Relaxed structures from a DFT study of the reaction AsH2C(CH3)3(g) + CH3* → AsHC(CH3)3* + CH4(g) (exchange with a surface group; the molecule's H atom bonds to the surface group's C atom, and the rest of the molecule stays on the surface) at a surface In atom on otherwise clean InP(001)-2×4 with mixed dimers

They can include metastable forms and reference structures, such as a clean host or a free molecule. Learned potentials proposed many of the starting structures, and made any amorphous part.

A slab (CH28In50P50), relaxed in r2SCAN+rVV10 with the first 56 atoms held:
129
Lattice="16.6476 0 0 0 16.6476 0 0 0 27.5" pbc="T T F"
H 0.994 0 6
H 3.168 0 6
H 7.33 0 6
H 9.317 0 6
H 11.492 0 6
H 15.654 0 6
H 3.168 4.162 6
H 5.155 4.162 6
H 7.33 4.162 6
H 11.492 4.162 6
H 13.479 4.162 6
H 15.654 4.162 6
H 0.994 8.324 6
H 3.168 8.324 6
H 7.33 8.324 6
H 9.317 8.324 6
H 11.492 8.324 6
H 15.654 8.324 6
H 3.168 12.486 6
H 5.155 12.486 6
H 7.33 12.486 6
H 11.492 12.486 6
H 13.479 12.486 6
H 15.654 12.486 6
P 2.081 0 6.929
P 6.243 0 6.929
P 10.405 0 6.929
P 14.567 0 6.929
P 2.081 4.162 6.929
P 6.243 4.162 6.929
P 10.405 4.162 6.929
P 14.567 4.162 6.929
P 2.081 8.324 6.929
P 6.243 8.324 6.929
P 10.405 8.324 6.929
P 14.567 8.324 6.929
P 2.081 12.486 6.929
P 6.243 12.486 6.929
P 10.405 12.486 6.929
P 14.567 12.486 6.929
In 2.081 2.081 8.4
In 6.243 2.081 8.4
In 10.405 2.081 8.4
In 14.567 2.081 8.4
In 2.081 6.243 8.4
In 6.243 6.243 8.4
In 10.405 6.243 8.4
In 14.567 6.243 8.4
In 2.081 10.405 8.4
In 6.243 10.405 8.4
In 10.405 10.405 8.4
In 14.567 10.405 8.4
In 2.081 14.567 8.4
In 6.243 14.567 8.4
In 10.405 14.567 8.4
In 14.567 14.567 8.4
P 4.173 2.076 9.848
P 12.514 2.072 9.848
P 8.342 6.196 9.83
P 8.342 14.519 9.833
P 0.023 2.122 9.93
P 8.343 2.141 9.865
P 0.023 6.203 9.947
P 4.172 6.248 9.853
P 12.516 6.252 9.853
P 0.022 10.43 9.928
P 4.173 10.387 9.855
P 12.515 10.383 9.855
P 8.343 10.466 9.867
P 0.023 14.534 9.943
P 4.171 14.579 9.858
P 12.516 14.586 9.859
In 8.376 8.312 11.241
In 8.377 16.637 11.238
In 4.223 0.014 11.303
In 12.642 0.018 11.309
In 4.206 4.156 11.332
In 12.515 4.157 11.324
In 4.223 8.315 11.308
In 12.637 8.315 11.314
In 4.216 12.478 11.318
In 12.501 12.479 11.309
In 0.049 0.014 11.417
In 8.411 4.194 11.391
In 0.049 8.325 11.426
In 8.41 12.517 11.39
In 0.091 4.152 11.522
In 0.091 12.471 11.482
P 6.321 8.229 12.707
P 10.483 8.232 12.655
P 6.318 16.584 12.712
P 10.489 16.59 12.658
P 6.315 4.224 12.828
P 6.315 12.551 12.829
P 2.179 0.063 12.93
P 10.458 4.226 12.871
P 2.182 8.317 12.937
P 14.565 12.444 12.932
P 10.454 12.553 12.872
P 14.627 0.06 12.991
P 2.219 4.133 13.015
P 14.55 4.129 12.954
P 14.623 8.316 12.995
P 2.2 12.446 12.994
In 3.22 14.606 13.944
In 13.561 14.585 13.943
In 3.338 6.249 14.03
In 13.45 6.227 14.028
In 3.435 2.071 14.115
In 13.347 2.087 14.117
In 3.349 10.349 14.051
In 6.293 10.341 14.113
In 10.487 10.318 14.106
In 13.434 10.367 14.052
In 6.46 2.04 14.164
In 10.318 2.016 14.157
In 6.034 14.606 14.448
In 10.743 14.643 14.435
In 6.232 6.284 14.474
In 10.555 6.318 14.464
P 8.39 9.731 15.529
In 8.382 15.796 15.473
P 8.391 1.682 15.817
In 8.395 7.071 16.14
H 8.406 10.543 16.691
C 8.396 6.996 18.312
H 8.397 5.954 18.631
H 7.508 7.49 18.701
H 9.286 7.49 18.7

A slab (AsC5H39In50P50), relaxed in r2SCAN+rVV10 with the first 56 atoms held:
145
Lattice="16.6476 0 0 0 16.6476 0 0 0 27.5" pbc="T T F"
H 0.994 0 6
H 3.168 0 6
H 7.33 0 6
H 9.317 0 6
H 11.492 0 6
H 15.654 0 6
H 3.168 4.162 6
H 5.155 4.162 6
H 7.33 4.162 6
H 11.492 4.162 6
H 13.479 4.162 6
H 15.654 4.162 6
H 0.994 8.324 6
H 3.168 8.324 6
H 7.33 8.324 6
H 9.317 8.324 6
H 11.492 8.324 6
H 15.654 8.324 6
H 3.168 12.486 6
H 5.155 12.486 6
H 7.33 12.486 6
H 11.492 12.486 6
H 13.479 12.486 6
H 15.654 12.486 6
P 2.081 0 6.929
P 6.243 0 6.929
P 10.405 0 6.929
P 14.567 0 6.929
P 2.081 4.162 6.929
P 6.243 4.162 6.929
P 10.405 4.162 6.929
P 14.567 4.162 6.929
P 2.081 8.324 6.929
P 6.243 8.324 6.929
P 10.405 8.324 6.929
P 14.567 8.324 6.929
P 2.081 12.486 6.929
P 6.243 12.486 6.929
P 10.405 12.486 6.929
P 14.567 12.486 6.929
In 2.081 2.081 8.4
In 6.243 2.081 8.4
In 10.405 2.081 8.4
In 14.567 2.081 8.4
In 2.081 6.243 8.4
In 6.243 6.243 8.4
In 10.405 6.243 8.4
In 14.567 6.243 8.4
In 2.081 10.405 8.4
In 6.243 10.405 8.4
In 10.405 10.405 8.4
In 14.567 10.405 8.4
In 2.081 14.567 8.4
In 6.243 14.567 8.4
In 10.405 14.567 8.4
In 14.567 14.567 8.4
P 4.173 2.078 9.848
P 12.514 2.072 9.85
P 4.173 6.25 9.849
P 8.342 6.199 9.833
P 4.174 10.383 9.848
P 8.342 14.516 9.835
P 0.022 2.122 9.93
P 8.344 2.141 9.867
P 0.022 6.205 9.948
P 12.515 6.252 9.855
P 0.02 10.429 9.928
P 12.515 10.383 9.856
P 8.343 10.465 9.869
P 0.021 14.534 9.943
P 4.174 14.584 9.851
P 12.517 14.584 9.862
In 8.361 8.315 11.249
In 8.376 16.635 11.239
In 4.224 0.015 11.298
In 12.639 0.016 11.311
In 4.204 4.162 11.327
In 12.51 4.157 11.326
In 4.224 8.318 11.307
In 12.634 8.316 11.315
In 4.227 12.477 11.3
In 12.502 12.478 11.313
In 0.047 0.014 11.414
In 8.408 4.196 11.392
In 0.051 8.326 11.432
In 8.4 12.513 11.396
In 0.088 4.153 11.52
In 0.091 12.471 11.482
P 6.308 8.237 12.716
P 10.477 8.23 12.657
P 6.316 16.582 12.713
P 10.488 16.587 12.663
P 6.311 4.222 12.828
P 6.306 12.537 12.828
P 2.176 0.069 12.926
P 10.454 4.228 12.876
P 2.193 8.322 12.923
P 14.565 12.432 12.947
P 2.226 12.455 12.946
P 10.452 12.555 12.874
P 14.627 0.056 12.993
P 2.216 4.136 13.011
P 14.547 4.128 12.956
P 14.618 8.317 13.002
In 3.215 14.608 13.927
In 13.559 14.582 13.947
In 13.443 6.224 14.032
In 3.326 6.255 14.028
In 3.432 2.075 14.108
In 13.345 2.085 14.116
In 6.17 10.34 14.137
In 10.421 10.318 14.098
In 13.391 10.353 14.066
In 6.455 2.039 14.164
In 10.313 2.016 14.158
In 3.237 10.364 14.179
In 6.029 14.593 14.436
In 10.739 14.641 14.444
In 6.22 6.283 14.469
In 10.544 6.321 14.474
H 16.415 10.483 14.776
P 8.322 9.739 15.517
H 0.084 13.331 15.452
In 8.369 15.791 15.471
P 8.386 1.678 15.818
As 0.882 10.441 15.797
In 8.37 7.088 16.134
H 14.838 11.882 16.346
H 1.644 13.339 16.292
C 0.567 13.211 16.426
H 0.383 9.218 16.537
H 8.38 10.53 16.693
C 0.245 11.858 17.055
H 0.213 14.01 17.085
C 15.392 11.715 17.274
H 15.126 10.731 17.665
H 15.054 12.465 17.998
H 2.09 11.742 18.21
C 8.387 7.026 18.309
C 1.01 11.675 18.361
H 8.385 5.988 18.642
H 7.503 7.529 18.699
H 9.28 7.522 18.686
H 0.788 10.713 18.828
H 0.723 12.462 19.065

A slab (AsC5H39In50P50), relaxed in r2SCAN+rVV10 with the first 56 atoms held:
145
Lattice="16.6476 0 0 0 16.6476 0 0 0 27.5" pbc="T T F"
H 0.994 0 6
H 3.168 0 6
H 7.33 0 6
H 9.317 0 6
H 11.492 0 6
H 15.654 0 6
H 3.168 4.162 6
H 5.155 4.162 6
H 7.33 4.162 6
H 11.492 4.162 6
H 13.479 4.162 6
H 15.654 4.162 6
H 0.994 8.324 6
H 3.168 8.324 6
H 7.33 8.324 6
H 9.317 8.324 6
H 11.492 8.324 6
H 15.654 8.324 6
H 3.168 12.486 6
H 5.155 12.486 6
H 7.33 12.486 6
H 11.492 12.486 6
H 13.479 12.486 6
H 15.654 12.486 6
P 2.081 0 6.929
P 6.243 0 6.929
P 10.405 0 6.929
P 14.567 0 6.929
P 2.081 4.162 6.929
P 6.243 4.162 6.929
P 10.405 4.162 6.929
P 14.567 4.162 6.929
P 2.081 8.324 6.929
P 6.243 8.324 6.929
P 10.405 8.324 6.929
P 14.567 8.324 6.929
P 2.081 12.486 6.929
P 6.243 12.486 6.929
P 10.405 12.486 6.929
P 14.567 12.486 6.929
In 2.081 2.081 8.4
In 6.243 2.081 8.4
In 10.405 2.081 8.4
In 14.567 2.081 8.4
In 2.081 6.243 8.4
In 6.243 6.243 8.4
In 10.405 6.243 8.4
In 14.567 6.243 8.4
In 2.081 10.405 8.4
In 6.243 10.405 8.4
In 10.405 10.405 8.4
In 14.567 10.405 8.4
In 2.081 14.567 8.4
In 6.243 14.567 8.4
In 10.405 14.567 8.4
In 14.567 14.567 8.4
P 4.173 2.074 9.85
P 12.514 2.074 9.849
P 8.343 6.194 9.829
P 8.343 14.52 9.831
P 0.023 2.122 9.931
P 8.344 2.14 9.867
P 4.172 6.249 9.85
P 12.514 6.25 9.852
P 0.023 10.429 9.929
P 4.171 10.386 9.858
P 12.513 10.384 9.851
P 8.344 10.465 9.867
P 0.023 14.532 9.946
P 4.171 14.579 9.854
P 12.515 14.591 9.857
P 0.024 6.208 9.951
In 8.368 8.311 11.239
In 8.377 16.636 11.239
In 4.223 0.009 11.301
In 12.64 0.019 11.311
In 4.206 4.159 11.327
In 12.512 4.158 11.326
In 4.222 8.313 11.314
In 12.634 8.316 11.306
In 4.218 12.48 11.32
In 12.495 12.483 11.3
In 0.051 0.013 11.417
In 8.411 4.195 11.392
In 0.051 8.329 11.435
In 8.403 12.518 11.387
In 0.091 4.154 11.521
In 0.09 12.468 11.486
P 6.32 8.229 12.702
P 10.481 8.231 12.651
P 6.316 16.582 12.713
P 10.489 16.589 12.662
P 6.313 4.219 12.828
P 6.316 12.54 12.82
P 2.181 0.056 12.931
P 10.456 4.23 12.876
P 2.189 8.317 12.947
P 14.552 12.438 12.921
P 10.452 12.558 12.868
P 14.629 0.058 12.992
P 2.219 4.134 13.013
P 14.55 4.132 12.956
P 14.611 8.323 12.989
P 2.206 12.45 12.994
In 13.562 14.582 13.941
In 3.337 6.248 14.037
In 13.448 6.231 14.027
In 3.222 14.602 13.958
In 3.435 2.068 14.105
In 13.348 2.087 14.115
In 6.172 10.335 14.119
In 10.424 10.321 14.091
In 3.271 10.357 14.134
In 13.394 10.367 14.054
In 6.457 2.037 14.166
In 10.316 2.017 14.159
In 6.046 14.589 14.431
In 10.745 14.642 14.441
In 6.238 6.285 14.461
In 10.551 6.325 14.47
H 16.266 11.71 15.38
H 16.255 9.139 15.472
P 8.325 9.743 15.505
In 8.379 15.792 15.473
P 8.389 1.678 15.819
In 8.381 7.098 16.131
C 16.123 11.722 16.463
C 16.098 9.212 16.551
H 15.017 9.211 16.733
As 1.999 10.444 16.653
H 8.38 10.535 16.681
H 15.045 11.764 16.658
H 16.563 12.643 16.855
H 16.508 8.313 17.018
C 0.06 10.483 17.132
H 2.509 11.581 17.506
H 2.47 9.338 17.567
C 8.399 7.034 18.306
H 8.402 5.996 18.638
C 16.539 10.539 18.643
H 7.513 7.533 18.698
H 9.29 7.534 18.683
H 15.47 10.561 18.885
H 0.324 9.666 19.133
H 0.346 11.435 19.069

A slab (AsC5H39In50P50), relaxed in r2SCAN+rVV10 with the first 56 atoms held:
145
Lattice="16.6476 0 0 0 16.6476 0 0 0 27.5" pbc="T T F"
H 0.994 0 6
H 3.168 0 6
H 7.33 0 6
H 9.317 0 6
H 11.492 0 6
H 15.654 0 6
H 3.168 4.162 6
H 5.155 4.162 6
H 7.33 4.162 6
H 11.492 4.162 6
H 13.479 4.162 6
H 15.654 4.162 6
H 0.994 8.324 6
H 3.168 8.324 6
H 7.33 8.324 6
H 9.317 8.324 6
H 11.492 8.324 6
H 15.654 8.324 6
H 3.168 12.486 6
H 5.155 12.486 6
H 7.33 12.486 6
H 11.492 12.486 6
H 13.479 12.486 6
H 15.654 12.486 6
P 2.081 0 6.929
P 6.243 0 6.929
P 10.405 0 6.929
P 14.567 0 6.929
P 2.081 4.162 6.929
P 6.243 4.162 6.929
P 10.405 4.162 6.929
P 14.567 4.162 6.929
P 2.081 8.324 6.929
P 6.243 8.324 6.929
P 10.405 8.324 6.929
P 14.567 8.324 6.929
P 2.081 12.486 6.929
P 6.243 12.486 6.929
P 10.405 12.486 6.929
P 14.567 12.486 6.929
In 2.081 2.081 8.4
In 6.243 2.081 8.4
In 10.405 2.081 8.4
In 14.567 2.081 8.4
In 2.081 6.243 8.4
In 6.243 6.243 8.4
In 10.405 6.243 8.4
In 14.567 6.243 8.4
In 2.081 10.405 8.4
In 6.243 10.405 8.4
In 10.405 10.405 8.4
In 14.567 10.405 8.4
In 2.081 14.567 8.4
In 6.243 14.567 8.4
In 10.405 14.567 8.4
In 14.567 14.567 8.4
P 4.174 2.071 9.846
P 12.512 2.072 9.843
P 8.341 6.197 9.829
P 8.342 14.521 9.834
P 0.023 2.122 9.932
P 8.343 2.139 9.864
P 0.023 6.205 9.949
P 4.172 6.25 9.851
P 12.517 6.255 9.856
P 0.023 10.425 9.932
P 4.173 10.387 9.856
P 12.516 10.38 9.855
P 8.342 10.47 9.865
P 0.023 14.533 9.943
P 4.172 14.578 9.858
P 12.517 14.588 9.86
In 8.376 8.316 11.238
In 8.377 16.638 11.242
In 4.222 0.012 11.303
In 12.643 0.023 11.307
In 4.207 4.154 11.321
In 12.51 4.157 11.322
In 4.227 8.315 11.308
In 12.644 8.314 11.323
In 4.218 12.478 11.319
In 12.501 12.478 11.304
In 0.047 0.013 11.417
In 8.412 4.192 11.385
In 0.052 8.322 11.436
In 8.41 12.519 11.39
In 0.087 4.154 11.523
In 0.09 12.469 11.482
P 10.481 8.244 12.644
P 6.324 8.221 12.708
P 6.316 16.58 12.715
P 10.492 16.595 12.663
P 6.315 4.219 12.82
P 6.316 12.546 12.831
P 2.178 0.061 12.93
P 14.535 4.126 12.944
P 10.455 4.23 12.865
P 2.191 8.308 12.942
P 14.564 12.442 12.932
P 10.457 12.561 12.87
P 14.628 0.069 12.994
P 2.228 4.139 13.004
P 14.624 8.319 13.006
P 2.2 12.445 12.997
In 3.221 14.607 13.948
In 13.566 14.589 13.935
In 3.384 6.244 14.023
In 3.352 10.347 14.047
In 10.299 2.028 14.147
In 3.426 2.074 14.115
In 13.347 2.095 14.132
In 13.526 6.227 14.107
In 6.296 10.333 14.113
In 10.48 10.324 14.093
In 13.432 10.366 14.059
In 6.458 2.04 14.16
In 10.656 6.331 14.435
In 10.754 14.647 14.438
In 6.281 6.271 14.479
In 6.037 14.601 14.452
H 16.621 3.936 15.281
H 0.846 6.329 15.401
P 8.396 9.724 15.523
In 8.388 15.793 15.469
P 8.385 1.681 15.815
In 8.482 7.049 16.107
C 0.118 3.851 16.36
H 1.121 3.442 16.53
C 0.998 6.199 16.477
H 2.015 5.826 16.646
As 14.83 5.91 16.622
H 8.416 10.535 16.686
H 16.041 3.131 16.752
H 0.925 7.181 16.953
C 0 5.203 17.058
H 13.998 4.966 17.458
H 14.758 7.067 17.592
C 8.445 7.02 18.285
C 0.175 5.065 18.563
H 8.423 5.988 18.636
H 7.561 7.541 18.65
H 9.337 7.511 18.673
H 1.177 4.677 18.776
H 16.098 4.369 18.99
H 0.074 6.024 19.073

A slab (AsC4H35In50P50), relaxed in r2SCAN+rVV10 with the first 56 atoms held:
140
Lattice="16.6476 0 0 0 16.6476 0 0 0 27.5" pbc="T T F"
H 0.994 0 6
H 3.168 0 6
H 7.33 0 6
H 9.317 0 6
H 11.492 0 6
H 15.654 0 6
H 3.168 4.162 6
H 5.155 4.162 6
H 7.33 4.162 6
H 11.492 4.162 6
H 13.479 4.162 6
H 15.654 4.162 6
H 0.994 8.324 6
H 3.168 8.324 6
H 7.33 8.324 6
H 9.317 8.324 6
H 11.492 8.324 6
H 15.654 8.324 6
H 3.168 12.486 6
H 5.155 12.486 6
H 7.33 12.486 6
H 11.492 12.486 6
H 13.479 12.486 6
H 15.654 12.486 6
P 2.081 0 6.929
P 6.243 0 6.929
P 10.405 0 6.929
P 14.567 0 6.929
P 2.081 4.162 6.929
P 6.243 4.162 6.929
P 10.405 4.162 6.929
P 14.567 4.162 6.929
P 2.081 8.324 6.929
P 6.243 8.324 6.929
P 10.405 8.324 6.929
P 14.567 8.324 6.929
P 2.081 12.486 6.929
P 6.243 12.486 6.929
P 10.405 12.486 6.929
P 14.567 12.486 6.929
In 2.081 2.081 8.4
In 6.243 2.081 8.4
In 10.405 2.081 8.4
In 14.567 2.081 8.4
In 2.081 6.243 8.4
In 6.243 6.243 8.4
In 10.405 6.243 8.4
In 14.567 6.243 8.4
In 2.081 10.405 8.4
In 6.243 10.405 8.4
In 10.405 10.405 8.4
In 14.567 10.405 8.4
In 2.081 14.567 8.4
In 6.243 14.567 8.4
In 10.405 14.567 8.4
In 14.567 14.567 8.4
P 4.172 2.062 9.841
P 12.512 2.066 9.841
P 8.342 6.171 9.842
P 8.341 14.537 9.839
P 4.169 14.575 9.847
P 0.026 2.107 9.926
P 8.344 2.142 9.876
P 0.032 6.222 9.919
P 4.173 6.241 9.856
P 12.514 6.202 9.882
P 0.026 10.443 9.917
P 4.173 10.384 9.857
P 12.512 10.401 9.858
P 8.343 10.471 9.869
P 0.026 14.516 9.92
P 12.513 14.648 9.877
In 8.378 8.305 11.21
In 4.211 0.002 11.298
In 8.389 -0.001 11.275
In 4.213 4.135 11.319
In 4.245 8.31 11.3
In 12.625 8.308 11.278
In 4.206 12.485 11.308
In 12.492 12.527 11.289
In 12.639 0.088 11.397
In 12.534 4.071 11.401
In 8.438 4.179 11.431
In 0.055 8.337 11.379
In 8.414 12.531 11.386
In 16.642 16.617 11.408
In 0.058 4.179 11.469
In 0.085 12.475 11.477
P 10.474 0.004 12.726
P 6.344 8.226 12.721
P 10.471 8.257 12.653
P 6.293 16.561 12.709
P 6.303 4.164 12.829
P 6.307 12.553 12.81
P 2.152 0.035 12.893
P 10.468 4.147 12.935
P 14.616 4.053 12.933
P 2.173 8.344 12.914
P 14.563 12.466 12.915
P 10.454 12.596 12.872
P 14.646 0.095 12.988
P 2.185 4.1 12.96
P 14.646 8.381 12.951
P 2.191 12.465 12.988
In 3.189 6.223 13.938
In 13.7 6.201 13.873
In 13.607 14.632 13.936
In 3.32 10.38 14.036
In 13.457 10.412 14.028
In 3.225 14.624 13.961
In 3.326 2.032 14.12
In 6.24 10.362 14.1
In 10.538 10.365 14.08
In 6.32 1.985 14.21
In 10.237 1.996 14.344
In 5.994 6.219 14.407
In 10.899 6.282 14.356
In 6.044 14.59 14.451
In 10.781 14.684 14.459
In 15.321 2.104 14.789
In 8.45 7.103 15.47
P 8.393 9.779 15.463
In 8.375 15.784 15.508
As 12.557 1.886 15.683
P 8.194 1.656 15.883
H 12.535 0.407 16.034
H 12.178 4.638 16.827
H 8.412 10.341 16.763
H 10.582 3.876 16.956
C 11.569 3.95 17.42
C 12.229 2.582 17.55
H 14.242 3.404 17.723
H 10.363 1.493 17.818
C 13.58 2.711 18.248
C 11.326 1.625 18.316
H 14.09 1.748 18.317
H 11.793 0.645 18.436
H 11.438 4.396 18.412
H 11.13 2.029 19.317
H 13.433 3.089 19.266
